Relaxed structures from a DFT study of interstitial O near the interface of amorphous SiO2 on amorphous InGaZnO4

They can include metastable forms and reference structures, such as a clean host or a free molecule. Learned potentials proposed many of the starting structures, and made any amorphous part.

A periodic cell (Ga20In20O151Si35Zn20), relaxed in r2SCAN:
246
Lattice="11 0 0 0 11 0 0 0 26.3236" pbc="T T T"
O 6.82 4.511 0.005
O 4.312 10.889 0.019
Si 9.431 10.012 0.086
O 7.758 9.871 0.192
O 6.772 1.84 0.257
O 9.834 0.506 0.391
Zn 8.916 2.118 0.449
O 4.613 3.654 0.566
Zn 0.433 5.739 0.603
O 1.56 7.388 0.564
O 2.107 2.414 0.687
O 5.12 9.842 0.7
O 1.775 10.328 0.772
Ga 6.596 0.135 0.872
In 5.395 5.735 0.969
O 9.549 5.95 1.119
O 6.737 7.353 1.144
O 10.07 8.973 1.174
Zn 3.013 3.8 1.944
Ga 0.904 8.706 1.922
In 8.691 7.542 2.018
O 9.064 3.09 2.107
In 1.851 0.955 2.195
O 1.057 4.668 2.187
O 6.593 0.329 2.638
Zn 4.534 9.229 2.571
O 4.301 5.354 2.695
O 2.642 8.414 2.843
Ga 10.656 3.562 2.859
O 10.909 7.463 3.127
Zn 7.81 2.148 3.215
O 6.039 2.907 3.227
O 0.748 10.242 3.203
O 3.589 10.864 3.168
O 0.458 1.998 3.37
O 3.145 2.463 3.405
Zn 3.647 6.946 3.737
O 8.195 8.583 3.747
Ga 5.609 4.55 3.835
O 7.061 5.684 3.909
Zn 0.785 5.878 3.892
In 5.034 1.219 3.959
O 5.143 8.182 4.118
Zn 7.405 10.278 4.102
Ga 2.31 9.855 4.152
O 8.61 0.821 4.43
O 10.349 4.506 4.481
In 10.7 0.601 4.742
O 2.4 6.131 4.931
Zn 6.832 7.42 4.895
In 9.994 8.206 4.867
Ga 2.592 2.235 5.165
O 5.966 10.809 5.268
O 1.877 0.536 5.364
In 8.421 4.935 5.364
O 4.808 4.674 5.488
O 7.275 3.219 5.722
O 2.749 8.985 5.692
O 10.765 9.816 5.849
O 4.317 1.97 5.89
O 8.617 6.956 5.895
Zn 4.922 9.256 5.934
O 0.21 6.977 6.129
O 1.888 3.585 6.229
Ga 3.169 4.998 6.289
O 10.238 1.883 6.388
Zn 10.909 3.7 6.352
In 8.043 1.377 6.466
Ga 1.906 7.537 6.514
Ga 5.649 3.537 6.765
O 6.193 7.943 6.883
O 9.461 4.774 7.306
In 2 10.489 7.255
O 8.224 10.464 7.282
O 3.03 6.404 7.446
Ga 9.993 6.633 7.525
Ga 4.529 0.955 7.569
O 4.236 10.143 7.6
O 6.152 1.803 7.666
Zn 10.065 9.838 7.687
O 6.572 4.939 7.753
Ga 7.511 8.852 7.808
O 4.013 3.926 7.912
O 2.779 1.288 8.135
O 1.589 8.622 8.166
O 9.198 8.141 8.299
Zn 10.429 1.694 8.419
Zn 5.66 6.626 8.361
O 0.353 0.007 8.506
O 8.532 2.228 8.49
Ga 2.443 3.035 8.492
Ga 7.977 4.036 8.618
O 0.613 3.286 8.766
O 0.354 6.187 8.806
In 2.297 6.969 9.402
Ga 6.767 1.462 9.473
O 4.37 7.632 9.495
O 6.844 9.151 9.517
Ga 10.795 4.693 9.676
In 4.75 9.62 9.726
O 5.015 0.708 9.755
Zn 4.874 4.144 9.837
O 6.642 3.299 9.954
O 8.959 4.893 9.953
Zn 0.957 9.656 10.007
O 3.174 3.033 10.271
O 6.289 6.114 10.457
O 3.492 5.568 10.584
O 2.846 10.118 10.761
O 10.317 10.312 10.848
O 7.694 0.69 10.868
In 8.372 9.589 10.85
In 3.202 1.122 11.011
O 1.404 7.999 11.093
Ga 7.936 5.847 11.231
O 0.563 4.969 11.337
Ga 4.784 6.736 11.336
O 9.803 2.512 11.407
Zn 2.394 4.27 11.541
O 8.979 7.306 11.643
Ga 10.598 0.883 11.808
In 7.77 2.676 11.812
O 1.3 1.581 11.963
O 4.764 8.497 12.059
In 0.154 6.9 12.346
O 5.742 2.49 12.372
Zn 10.6 3.824 12.616
O 7.624 4.649 12.601
In 2.709 8.931 12.741
O 7.567 9.458 12.77
O 3.635 1.102 13.092
O 4.582 5.718 13.087
O 9.942 0.051 13.39
O 2.198 6.865 13.399
O 2.469 4.168 13.472
Zn 8.519 7.904 13.533
Ga 5.77 9.195 13.536
Zn 7.93 0.208 13.597
Si 5.143 1.529 13.568
O 10.222 5.492 13.626
O 5.959 0.12 13.692
O 10.411 8.383 13.679
O 1.376 10.153 13.772
In 5.978 4.222 13.91
Si 3.129 5.625 13.907
In 1.913 2.022 13.984
O 8.235 2.091 13.984
O 10.872 2.673 14.148
Si 10.835 9.878 14.135
O 6.688 7.778 14.421
O 4.102 9.209 14.533
O 5.143 2.531 14.809
Si 9.471 2.528 14.967
Si 9.766 5.439 15.177
O 8.676 6.637 15.435
O 9.097 4.011 15.526
O 6.362 5.319 15.545
O 3.438 5.66 15.495
Si 7.027 6.742 15.643
O 10.334 10.002 15.685
O 2.154 2.036 15.956
O 0.074 5.664 16.087
Si 4.072 9.688 16.099
O 9.706 1.518 16.204
O 5.39 10.592 16.326
O 2.755 10.521 16.502
O 7.895 10.726 16.575
Si 9.498 10.979 16.66
Si 3.614 5.126 17.02
Si 2.501 1.015 17.122
O 4.411 3.745 17.058
O 6.668 7.418 17.066
O 4.224 8.456 17.125
Si 6.511 0.177 17.312
O 6.337 1.784 17.434
O 2.113 4.97 17.636
Si 0.589 5.502 17.597
Si 4.979 2.537 17.938
Si 5.276 7.504 17.898
O 3.811 1.42 18.005
O 4.481 6.107 17.986
O 1.294 0.969 18.192
O 9.991 10.718 18.168
O 0.523 6.985 18.258
O 10.6 4.516 18.422
O 6.421 10.554 18.813
Si 10.956 0.706 19.015
O 10.076 2.043 19.235
O 5.339 3.121 19.414
O 5.735 8.074 19.357
O 2.543 8.085 19.602
Si 10.339 3.555 19.693
Si 1.082 7.385 19.704
Si 5.829 9.593 19.964
O 0.339 0.062 20.436
O 3.118 4.136 20.42
O 0.096 8.431 20.449
O 4.289 9.921 20.375
O 0.651 3.51 20.633
O 9.075 4.075 20.581
O 1.227 6.049 20.595
Si 4.688 3.877 20.662
O 5.335 5.348 20.918
Si 3.271 8.778 20.879
Si 1.73 4.601 21.076
Si 0.57 9.734 21.301
O 6.655 9.741 21.346
O 2.118 9.518 21.741
O 3.966 7.59 21.75
O 4.881 2.981 21.996
Si 4.979 6.384 22.108
Si 8.743 3.972 22.158
O 7.476 3.02 22.443
O 6.377 7.045 22.537
O 1.867 4.691 22.681
O 10.742 9.878 22.657
O 8.442 5.434 22.807
O 8.855 8.053 22.817
O 6.017 0.832 22.885
O 10.086 3.487 22.922
Si 6.677 10.357 22.868
Si 6.052 2.433 22.96
Si 7.829 6.872 23.18
O 8.256 10.581 23.222
O 4.332 5.499 23.333
Si 9.404 9.468 23.411
Si 2.884 4.986 23.887
O 5.985 9.433 23.986
O 5.729 2.931 24.47
Si 10.445 3.539 24.497
O 0.566 2.439 24.823
O 2.899 3.601 24.753
O 2.344 6.247 24.763
O 7.638 6.877 24.806
O 2.558 0.812 24.965
O 9.794 9.356 24.972
O 10.779 5.011 25.137
O 2.786 8.984 25.111
O 9.016 3.228 25.235
Si 2.075 2.336 25.387
In 6.276 8.355 25.669
In 8.646 5.283 25.762
Si 2.748 7.464 25.754
Si 2.755 10.443 25.819
Si 5.917 3.154 26.059
O 4.31 7.196 26.206

A periodic cell (Ga20In20O151Si35Zn20), relaxed in r2SCAN:
246
Lattice="11 0 0 0 11 0 0 0 26.3236" pbc="T T T"
O 7.651 10.052 0.04
Si 9.344 10.086 0.073
O 6.824 2.015 0.214
Ga 6.324 0.29 0.443
O 9.826 0.554 0.39
Zn 8.912 2.163 0.532
O 4.692 3.779 0.541
O 1.534 7.518 0.514
Zn 0.464 5.786 0.594
O 2.2 2.531 0.725
O 2.234 10.486 0.807
In 5.398 5.824 0.926
O 9.561 6.017 1.011
O 6.705 7.432 1.105
O 9.956 9.046 1.194
Zn 3.023 3.874 1.983
In 8.638 7.551 1.951
Ga 0.879 8.67 1.951
In 1.935 0.999 2.193
O 9.05 3.171 2.171
O 1.054 4.713 2.2
O 6.159 0.397 2.287
O 6.243 9.909 2.397
O 4.306 5.381 2.681
Zn 4.497 9.196 2.754
Ga 10.682 3.577 2.865
O 2.659 8.386 2.891
O 10.926 7.441 3.108
O 0.753 10.236 3.107
O 5.998 2.858 3.19
O 0.459 1.985 3.331
O 3.56 10.863 3.343
Zn 7.825 2.334 3.362
O 3.135 2.503 3.453
Ga 5.571 4.515 3.81
Zn 3.633 6.904 3.813
O 8.181 8.427 3.778
O 7.038 5.612 3.938
Zn 0.781 5.863 3.911
In 4.999 1.229 4.043
Zn 7.411 10.153 4.038
Ga 2.233 9.846 4.182
O 8.53 0.753 4.258
O 5.088 8.081 4.37
O 10.353 4.483 4.508
In 10.627 0.573 4.648
In 9.96 8.104 4.859
O 2.374 6.067 4.969
Zn 6.813 7.329 4.974
Ga 2.533 2.193 5.188
O 6.083 10.844 5.257
O 1.753 0.526 5.388
In 8.402 4.869 5.391
O 4.759 4.57 5.467
O 7.253 3.121 5.627
O 2.633 8.979 5.726
O 10.632 9.795 5.755
O 4.234 1.885 5.946
O 8.599 6.874 5.948
Zn 4.98 9.253 5.995
O 0.188 6.944 6.143
O 10.11 1.823 6.311
O 1.851 3.527 6.298
Ga 3.152 4.948 6.323
In 7.93 1.24 6.384
Zn 10.865 3.621 6.353
Ga 1.882 7.497 6.542
Ga 5.628 3.484 6.755
O 6.213 7.907 6.982
O 9.444 4.703 7.318
In 1.984 10.456 7.265
O 8.183 10.433 7.367
O 3.023 6.372 7.463
Ga 9.971 6.574 7.534
O 6.122 1.785 7.638
Zn 10.045 9.783 7.624
O 4.231 10.115 7.595
Ga 4.491 0.935 7.679
O 6.575 4.882 7.693
O 3.987 3.878 7.914
Ga 7.52 8.802 7.908
O 2.728 1.233 8.216
O 1.559 8.589 8.193
O 9.219 8.099 8.319
Zn 10.353 1.627 8.359
Zn 5.66 6.577 8.392
O 8.48 2.179 8.466
Ga 2.382 3.004 8.47
O 0.303 10.962 8.464
Ga 7.959 3.996 8.613
O 0.547 3.209 8.771
O 0.353 6.116 8.79
Ga 6.795 1.445 9.439
In 2.274 6.935 9.417
O 4.344 7.609 9.509
O 6.844 9.114 9.606
O 5.011 0.691 9.716
Ga 10.768 4.638 9.679
In 4.75 9.588 9.764
O 6.617 3.278 9.939
Zn 4.832 4.086 9.85
O 8.933 4.882 9.94
Zn 0.912 9.627 9.989
O 3.122 3.019 10.258
O 6.278 6.096 10.437
O 3.48 5.537 10.591
O 2.826 10.1 10.752
O 7.665 0.684 10.872
In 8.363 9.617 10.92
O 10.31 10.326 10.864
In 3.135 1.107 10.982
O 1.374 7.988 11.089
Ga 7.922 5.835 11.227
O 0.533 4.958 11.335
Ga 4.771 6.72 11.327
O 9.762 2.514 11.419
Zn 2.361 4.252 11.545
O 8.957 7.294 11.666
Ga 10.57 0.894 11.83
In 7.732 2.651 11.823
O 1.267 1.599 11.967
O 4.76 8.498 12.039
In 0.131 6.902 12.35
O 5.7 2.506 12.355
Zn 10.558 3.833 12.618
O 7.607 4.636 12.595
In 2.69 8.93 12.727
O 7.579 9.469 12.845
O 3.597 1.099 13.061
O 4.571 5.721 13.081
O 9.92 0.059 13.415
O 2.185 6.867 13.383
Si 5.102 1.528 13.538
O 2.458 4.171 13.475
Ga 5.754 9.191 13.526
O 10.225 5.5 13.643
Zn 8.508 7.885 13.559
O 5.928 0.128 13.651
Zn 7.906 0.204 13.737
O 10.403 8.392 13.696
O 1.365 10.165 13.755
In 5.952 4.213 13.903
Si 3.116 5.631 13.898
In 1.895 2.03 13.987
O 8.21 2.104 14.018
O 10.852 2.689 14.144
Si 10.831 9.888 14.144
O 6.627 7.737 14.392
O 4.076 9.211 14.507
O 5.094 2.522 14.787
Si 9.461 2.554 14.979
Si 9.756 5.46 15.19
O 8.647 6.653 15.406
O 9.091 4.034 15.544
O 6.358 5.288 15.546
O 3.423 5.685 15.485
Si 6.993 6.726 15.621
O 10.374 10.032 15.71
O 2.103 2.033 15.964
O 0.04 5.712 16.122
Si 4.056 9.695 16.073
O 9.724 1.556 16.219
O 5.386 10.593 16.264
O 2.747 10.53 16.492
O 7.902 10.77 16.454
Si 9.507 0.015 16.652
O 4.384 3.755 17.024
Si 3.595 5.141 17.007
O 6.653 7.413 17.04
Si 2.476 1.016 17.126
O 4.219 8.467 17.098
Si 6.516 0.197 17.224
O 6.321 1.798 17.358
O 2.097 4.977 17.624
Si 0.585 5.546 17.621
Si 4.97 2.547 17.892
Si 5.265 7.514 17.877
O 3.801 1.432 17.985
O 4.464 6.12 17.972
O 1.277 0.944 18.207
O 9.925 10.782 18.186
O 0.576 7.037 18.264
O 10.597 4.585 18.479
O 6.475 10.558 18.713
Si 10.928 0.738 19.039
O 10.092 2.105 19.271
O 5.749 8.1 19.319
O 5.372 3.14 19.353
O 2.616 8.142 19.586
Si 10.359 3.614 19.748
Si 1.166 7.424 19.703
Si 5.888 9.629 19.891
O 4.364 9.992 20.327
O 3.137 4.059 20.395
O 0.289 0.079 20.459
O 0.18 8.445 20.478
Si 4.72 3.881 20.612
O 1.349 6.072 20.56
O 0.675 3.557 20.675
O 9.129 4.153 20.679
O 5.291 5.383 20.847
Si 3.349 8.854 20.852
Si 1.797 4.619 21.075
O 6.759 9.808 21.235
Si 0.628 9.766 21.319
O 4.063 7.679 21.728
O 2.2 9.615 21.696
O 4.981 2.995 21.936
Si 5.041 6.433 22.052
Si 8.838 4.001 22.263
O 6.508 6.994 22.384
O 7.56 3.054 22.508
O 1.963 4.759 22.672
O 10.854 9.86 22.712
O 8.943 8.065 22.794
Si 6.776 10.373 22.774
O 6.104 0.847 22.88
Si 6.115 2.452 22.938
O 10.182 3.471 22.987
O 8.547 5.44 23.011
O 8.352 10.611 23.123
Si 7.88 6.928 23.19
O 4.41 5.596 23.32
Si 9.47 9.486 23.406
O 6.1 9.358 23.809
Si 2.952 5.113 23.886
O 5.717 2.966 24.424
Si 10.601 3.512 24.557
O 2.405 6.405 24.715
O 0.757 2.418 24.824
O 2.981 3.763 24.797
O 7.626 7.005 24.797
O 9.763 9.395 24.987
O 2.996 0.982 25.07
O 10.941 5.008 25.139
O 2.838 9.13 25.058
O 9.174 3.249 25.315
Si 2.269 2.423 25.424
In 8.73 5.348 25.606
In 6.213 8.484 25.644
Si 2.754 7.632 25.717
Si 3.199 10.538 25.837
Si 5.971 3.309 25.979
O 6.861 4.666 26.176
O 4.298 7.355 26.25
O 4.822 10.387 26.212

A periodic cell (Ga20In20O151Si35Zn20), relaxed in r2SCAN:
246
Lattice="11 0 0 0 11 0 0 0 26.3236" pbc="T T T"
O 7.683 9.985 0.069
Si 9.363 10.075 0.108
O 6.837 1.893 0.353
O 9.819 0.53 0.516
O 4.672 3.592 0.546
O 1.55 7.48 0.478
Zn 8.914 2.144 0.636
Zn 0.465 5.761 0.58
Ga 6.39 0.166 0.73
O 2.129 2.545 0.759
In 5.249 5.655 0.787
O 2.18 10.472 0.806
O 9.549 6.006 0.962
O 10.023 9.005 1.177
O 5.98 8.367 1.337
O 6.679 7.088 1.54
Ga 0.902 8.671 1.937
Zn 2.942 3.858 2.061
In 8.802 7.504 2.062
In 1.928 0.978 2.213
O 9.059 3.236 2.214
O 1.054 4.76 2.234
O 6.212 10.937 2.511
O 4.291 5.345 2.645
Zn 4.906 9.316 2.741
Ga 10.699 3.61 2.904
O 2.565 8.325 2.876
O 10.842 7.441 3.121
O 0.775 10.241 3.145
O 6.034 2.854 3.179
O 0.485 2.02 3.338
O 3.644 10.78 3.28
O 3.172 2.441 3.439
Zn 7.881 2.464 3.505
Zn 3.672 6.958 3.712
O 8.174 8.546 3.748
Ga 5.596 4.526 3.774
Zn 7.476 10.311 3.905
In 5.072 1.18 3.988
O 7.063 5.612 3.997
Zn 0.783 5.918 3.981
Ga 2.327 9.768 4.108
O 8.625 0.83 4.289
O 5.135 8.147 4.316
O 10.374 4.513 4.546
In 10.713 0.607 4.684
O 2.443 6.113 4.941
Zn 6.846 7.375 4.941
In 9.965 8.206 4.891
Ga 2.616 2.196 5.199
O 6.177 10.847 5.284
O 1.827 0.544 5.373
O 4.793 4.567 5.438
In 8.415 4.913 5.455
O 7.324 3.11 5.601
O 2.697 9.001 5.713
O 10.663 9.849 5.829
O 4.327 1.89 5.917
O 8.633 6.943 5.928
Zn 5.039 9.291 5.987
O 0.235 6.982 6.11
O 10.176 1.843 6.349
O 1.913 3.55 6.279
Ga 3.2 4.978 6.29
In 7.983 1.226 6.399
Zn 10.914 3.641 6.362
Ga 1.943 7.519 6.517
Ga 5.663 3.47 6.719
O 6.243 7.917 6.967
In 2.015 10.473 7.236
O 9.495 4.749 7.329
O 3.066 6.383 7.452
Ga 10.034 6.613 7.524
O 8.213 10.466 7.468
O 6.173 1.795 7.634
O 6.634 4.884 7.642
O 4.27 10.126 7.593
Ga 4.541 0.943 7.668
Zn 10.078 9.82 7.703
O 4.046 3.895 7.903
Ga 7.549 8.803 7.908
O 2.775 1.261 8.172
O 1.595 8.606 8.17
O 9.253 8.11 8.323
Zn 10.405 1.654 8.377
Ga 2.431 3.029 8.445
Zn 5.674 6.579 8.365
O 8.526 2.2 8.475
O 0.37 10.993 8.495
Ga 7.984 4.005 8.618
O 0.595 3.248 8.753
O 0.393 6.145 8.785
Ga 6.838 1.446 9.429
In 2.303 6.96 9.403
O 4.371 7.617 9.499
O 6.861 9.08 9.611
O 5.045 0.7 9.706
Ga 10.792 4.665 9.661
Zn 4.862 4.098 9.843
In 4.777 9.598 9.751
O 6.646 3.284 9.931
O 8.957 4.898 9.938
Zn 0.952 9.651 9.991
O 3.151 3.029 10.244
O 6.279 6.074 10.422
O 3.485 5.55 10.579
O 2.857 10.111 10.747
O 7.686 0.682 10.874
In 8.377 9.606 10.919
O 10.321 10.32 10.853
In 3.16 1.119 10.969
O 1.39 8.003 11.086
Ga 7.929 5.839 11.218
O 0.542 4.972 11.327
Ga 4.78 6.724 11.316
O 9.775 2.521 11.409
Zn 2.369 4.258 11.522
O 8.958 7.3 11.663
Ga 10.575 0.895 11.811
In 7.744 2.657 11.818
O 1.277 1.594 11.947
O 4.765 8.493 12.04
O 5.708 2.507 12.346
In 0.14 6.912 12.342
Zn 10.572 3.842 12.605
O 7.612 4.643 12.589
In 2.694 8.935 12.723
O 7.579 9.465 12.841
O 3.603 1.106 13.052
O 4.567 5.717 13.074
O 9.924 0.064 13.4
O 2.184 6.866 13.382
Si 5.107 1.532 13.531
O 2.452 4.165 13.453
Ga 5.75 9.196 13.523
O 5.929 0.128 13.642
O 10.23 5.508 13.637
Zn 8.508 7.886 13.559
Zn 7.908 0.205 13.71
O 10.405 8.397 13.692
O 1.366 10.172 13.756
In 5.952 4.215 13.889
Si 3.11 5.622 13.886
In 1.893 2.024 13.971
O 8.21 2.103 13.998
O 10.852 2.694 14.135
Si 10.83 9.896 14.138
O 6.615 7.743 14.391
O 4.059 9.225 14.5
O 5.102 2.524 14.78
Si 9.456 2.558 14.96
Si 9.744 5.462 15.178
O 8.634 6.655 15.394
O 9.074 4.036 15.521
O 6.347 5.286 15.535
O 3.402 5.651 15.478
Si 6.978 6.724 15.612
O 10.36 10.042 15.702
O 2.112 2.034 15.949
O 0.015 5.702 16.13
Si 4.029 9.705 16.067
O 9.71 1.566 16.206
O 5.355 10.611 16.249
O 7.882 10.778 16.432
O 2.72 10.531 16.51
Si 9.486 0.026 16.638
O 4.382 3.744 17.046
Si 3.567 5.113 17.001
O 6.627 7.399 17.035
Si 2.45 1.026 17.129
O 4.202 8.471 17.083
Si 6.495 0.192 17.209
O 6.3 1.789 17.381
O 2.067 4.926 17.613
Si 0.566 5.525 17.625
Si 4.951 2.534 17.922
Si 5.232 7.5 17.859
O 3.769 1.429 18.006
O 4.416 6.116 17.958
O 1.228 0.993 18.192
O 9.891 10.806 18.177
O 0.605 7.018 18.258
O 10.556 4.599 18.501
O 6.455 10.521 18.681
Si 10.886 0.765 19.035
O 10.029 2.121 19.301
O 5.713 8.069 19.308
O 5.358 3.115 19.39
O 2.631 8.132 19.599
Si 1.182 7.409 19.7
Si 10.309 3.632 19.775
Si 5.889 9.594 19.867
O 0.264 0.078 20.44
O 3.111 4.026 20.377
O 0.181 8.434 20.448
O 4.386 9.978 20.361
Si 4.691 3.876 20.631
O 1.355 6.061 20.57
O 0.64 3.545 20.673
O 9.113 4.211 20.741
O 5.241 5.389 20.849
Si 3.346 8.855 20.869
Si 1.777 4.591 21.064
O 6.821 9.748 21.173
Si 0.606 9.76 21.291
O 2.179 9.627 21.682
O 4.042 7.682 21.764
O 4.939 3.038 21.991
Si 5.002 6.419 22.072
Si 8.808 4.024 22.322
O 6.476 6.951 22.433
O 7.519 3.091 22.528
O 6.108 0.842 22.683
O 1.937 4.68 22.661
O 10.81 9.821 22.671
Si 6.771 10.37 22.686
Si 6.095 2.424 22.928
O 8.889 8.036 22.934
O 10.144 3.46 23.026
O 8.323 10.592 23.132
O 8.5 5.431 23.172
O 4.365 5.574 23.329
Si 7.798 6.924 23.315
Si 9.454 9.487 23.433
O 6.005 9.395 23.697
Si 2.891 5.11 23.873
O 5.742 2.763 24.473
Si 10.585 3.461 24.592
O 2.29 6.448 24.587
O 0.761 2.383 24.817
O 2.938 3.809 24.856
O 7.462 7.016 24.919
O 9.82 9.474 24.996
O 3.007 1 25.126
O 2.907 9.128 25.087
O 10.921 4.956 25.165
O 9.169 3.176 25.366
Si 2.256 2.433 25.463
In 6.03 8.592 25.532
In 8.679 5.272 25.617
Si 2.728 7.595 25.648
Si 3.205 10.549 25.886
Si 5.979 3.134 26.026
O 4.289 7.176 26.044
O 6.818 4.549 26.166
O 4.827 10.426 26.286

A periodic cell (Ga20In20O151Si35Zn20, charge -1, net moment 1 μB), relaxed in r2SCAN:
246
Lattice="11 0 0 0 11 0 0 0 26.3236" pbc="T T T"
O 7.608 9.937 0.018
O 5.719 1.756 0.274
O 6.839 4.334 0.287
O 4.629 10.071 0.286
O 4.413 4.085 0.373
Zn 9.239 1.982 0.61
Zn 0.411 5.787 0.564
O 1.518 7.443 0.55
O 2.159 2.451 0.694
O 1.974 10.343 0.84
Ga 6.53 0.273 0.86
In 5.452 5.843 1.01
O 9.528 6.106 0.992
O 6.649 7.524 1.193
O 9.971 9.161 1.189
O 8.1 0.927 1.676
Zn 3.033 3.925 1.907
In 8.646 7.653 1.925
Ga 0.938 8.795 1.867
O 9.255 3.347 1.967
In 1.949 1.011 2.211
O 1.147 4.792 2.177
Zn 4.557 9.409 2.462
O 6.029 10.725 2.54
O 4.378 5.413 2.754
O 2.73 8.466 2.82
Ga 10.8 3.67 2.861
Zn 7.96 2.342 3.074
O 10.96 7.543 3.069
O 6.11 2.868 3.216
O 0.742 10.269 3.189
O 0.457 2.023 3.284
O 3.515 10.961 3.308
O 3.175 2.585 3.403
O 8.2 8.626 3.707
Ga 5.643 4.523 3.842
Zn 3.748 7.034 3.761
Zn 7.475 10.398 3.844
O 7.078 5.684 3.903
Zn 0.865 6 3.855
In 5.083 1.216 3.979
Ga 2.285 9.839 4.134
O 5.168 8.298 4.219
O 8.604 0.939 4.338
O 10.427 4.579 4.482
In 10.681 0.672 4.704
In 10 8.249 4.799
O 2.45 6.214 4.936
Zn 6.858 7.466 4.851
Ga 2.605 2.269 5.144
In 8.466 4.968 5.338
O 6.219 10.96 5.304
O 1.78 0.633 5.396
O 4.812 4.657 5.488
O 7.28 3.294 5.742
O 2.663 9.063 5.716
O 10.596 9.899 5.818
O 4.29 1.926 5.882
O 8.636 6.992 5.855
Zn 5.073 9.38 5.914
O 0.219 7.06 6.112
O 1.909 3.619 6.244
O 10.164 1.949 6.342
Zn 10.922 3.732 6.346
Ga 3.18 5.039 6.274
In 7.926 1.342 6.358
Ga 1.92 7.577 6.519
Ga 5.679 3.612 6.799
O 6.235 7.999 6.918
In 2.001 10.548 7.238
O 9.473 4.829 7.305
O 3.016 6.425 7.458
Ga 9.993 6.694 7.489
O 4.277 10.191 7.544
O 8.163 10.606 7.531
Ga 4.529 1.012 7.601
O 6.135 1.888 7.653
Zn 10.031 9.921 7.679
O 6.575 5.004 7.791
O 4.022 3.956 7.919
Ga 7.521 8.908 7.856
O 2.785 1.309 8.203
O 1.614 8.68 8.194
Zn 10.389 1.732 8.344
O 9.215 8.196 8.285
Zn 5.686 6.693 8.383
O 0.348 0.066 8.482
O 8.513 2.271 8.476
Ga 2.436 3.078 8.468
Ga 7.988 4.074 8.606
O 0.602 3.324 8.743
O 0.344 6.244 8.798
Ga 6.844 1.479 9.418
In 2.29 7 9.405
O 4.362 7.661 9.503
Ga 10.788 4.738 9.649
O 6.832 9.082 9.578
O 5.057 0.726 9.719
In 4.755 9.648 9.693
Zn 4.883 4.168 9.835
O 6.649 3.313 9.955
O 8.955 4.926 9.956
Zn 0.956 9.677 9.966
O 3.168 3.072 10.265
O 6.264 6.111 10.484
O 3.467 5.602 10.595
O 2.854 10.142 10.741
O 10.318 10.318 10.827
O 7.699 0.699 10.872
In 8.372 9.601 10.855
In 3.188 1.149 10.959
O 1.393 8.031 11.105
Ga 7.922 5.858 11.238
O 0.545 4.992 11.324
Ga 4.762 6.757 11.345
O 9.781 2.533 11.406
Zn 2.377 4.291 11.537
O 8.968 7.314 11.658
Ga 10.579 0.9 11.772
In 7.747 2.698 11.795
O 1.282 1.593 11.939
O 4.74 8.504 12.076
In 0.14 6.916 12.342
O 5.722 2.512 12.371
Zn 10.589 3.839 12.604
O 7.613 4.663 12.613
In 2.686 8.955 12.725
O 7.549 9.462 12.774
O 3.608 1.116 13.058
O 4.553 5.722 13.1
O 9.923 0.067 13.361
O 2.173 6.876 13.405
O 2.435 4.174 13.473
Zn 8.504 7.917 13.542
Ga 5.746 9.206 13.539
Zn 7.902 0.226 13.55
Si 5.111 1.54 13.55
O 10.219 5.503 13.632
O 5.928 0.131 13.67
O 10.398 8.402 13.68
O 1.358 10.183 13.772
In 5.952 4.226 13.903
Si 3.097 5.63 13.91
In 1.883 2.009 13.968
O 8.204 2.093 13.973
O 10.844 2.682 14.143
Si 10.813 9.904 14.12
O 6.669 7.799 14.44
O 4.065 9.218 14.528
O 5.097 2.536 14.797
Si 9.439 2.533 14.952
Si 9.741 5.434 15.174
O 8.658 6.64 15.434
O 9.048 4.014 15.505
O 6.335 5.328 15.538
O 3.395 5.663 15.503
Si 7.006 6.746 15.647
O 10.305 10.031 15.67
O 2.079 1.996 15.952
O 0.038 5.615 16.109
Si 4.036 9.688 16.095
O 9.664 1.536 16.203
O 5.347 10.607 16.298
O 2.713 10.499 16.523
O 7.859 10.731 16.561
Si 9.46 10.995 16.65
Si 3.584 5.124 17.022
Si 2.446 0.997 17.131
O 4.39 3.748 17.052
O 6.652 7.403 17.081
O 4.215 8.456 17.113
Si 6.469 0.184 17.286
O 6.299 1.789 17.407
O 2.09 4.932 17.645
Si 0.56 5.452 17.616
Si 4.941 2.53 17.927
Si 5.253 7.503 17.902
O 3.766 1.421 17.988
O 4.445 6.112 17.985
O 1.256 0.948 18.227
O 9.944 10.721 18.159
O 0.496 6.939 18.26
O 10.584 4.468 18.46
O 6.356 10.562 18.782
Si 10.909 0.675 19.043
O 10.037 2.015 19.294
O 5.306 3.087 19.408
O 5.703 8.089 19.356
O 2.513 8.054 19.594
Si 1.068 7.328 19.705
Si 10.326 3.526 19.75
Si 5.768 9.617 19.949
O 4.22 9.919 20.348
O 3.095 4.017 20.496
O 0.062 8.349 20.451
O 0.26 10.984 20.451
O 1.25 5.982 20.571
O 0.642 3.453 20.675
Si 4.679 3.818 20.684
O 9.11 4.088 20.678
O 5.267 5.319 20.883
Si 3.233 8.756 20.874
Si 1.718 4.545 21.123
Si 0.509 9.653 21.316
O 6.589 9.834 21.317
O 3.964 7.584 21.73
O 2.067 9.471 21.737
O 4.952 2.929 22.002
Si 4.941 6.347 22.091
Si 8.78 3.881 22.252
O 7.548 2.865 22.419
O 6.369 6.925 22.512
O 1.81 4.702 22.723
O 10.667 9.731 22.665
O 8.79 7.865 22.836
Si 6.619 10.328 22.886
Si 6.104 2.432 23.02
O 10.118 3.372 23.005
O 8.392 5.27 23.011
O 6.024 0.827 23.085
O 8.21 10.432 23.228
O 4.276 5.478 23.306
Si 7.743 6.731 23.3
Si 9.326 9.287 23.405
Si 2.869 4.93 23.916
O 5.87 9.311 23.864
O 5.871 3.173 24.445
Si 10.522 3.38 24.577
O 2.96 3.474 24.646
O 0.689 2.288 24.822
O 2.343 6.159 24.852
O 7.472 6.75 24.906
O 9.67 9.093 24.968
O 2.759 8.966 25.094
O 2.918 0.752 25.161
O 10.814 4.857 25.212
O 9.102 3.048 25.349
Si 2.211 2.225 25.405
In 6.066 8.489 25.702
In 8.598 5.104 25.819
Si 2.728 7.463 25.753
Si 3.104 10.322 25.969
O 9.888 0.459 26.122
Si 5.689 3.254 26.068
O 4.281 7.229 26.23
Si 9.291 9.981 26.273
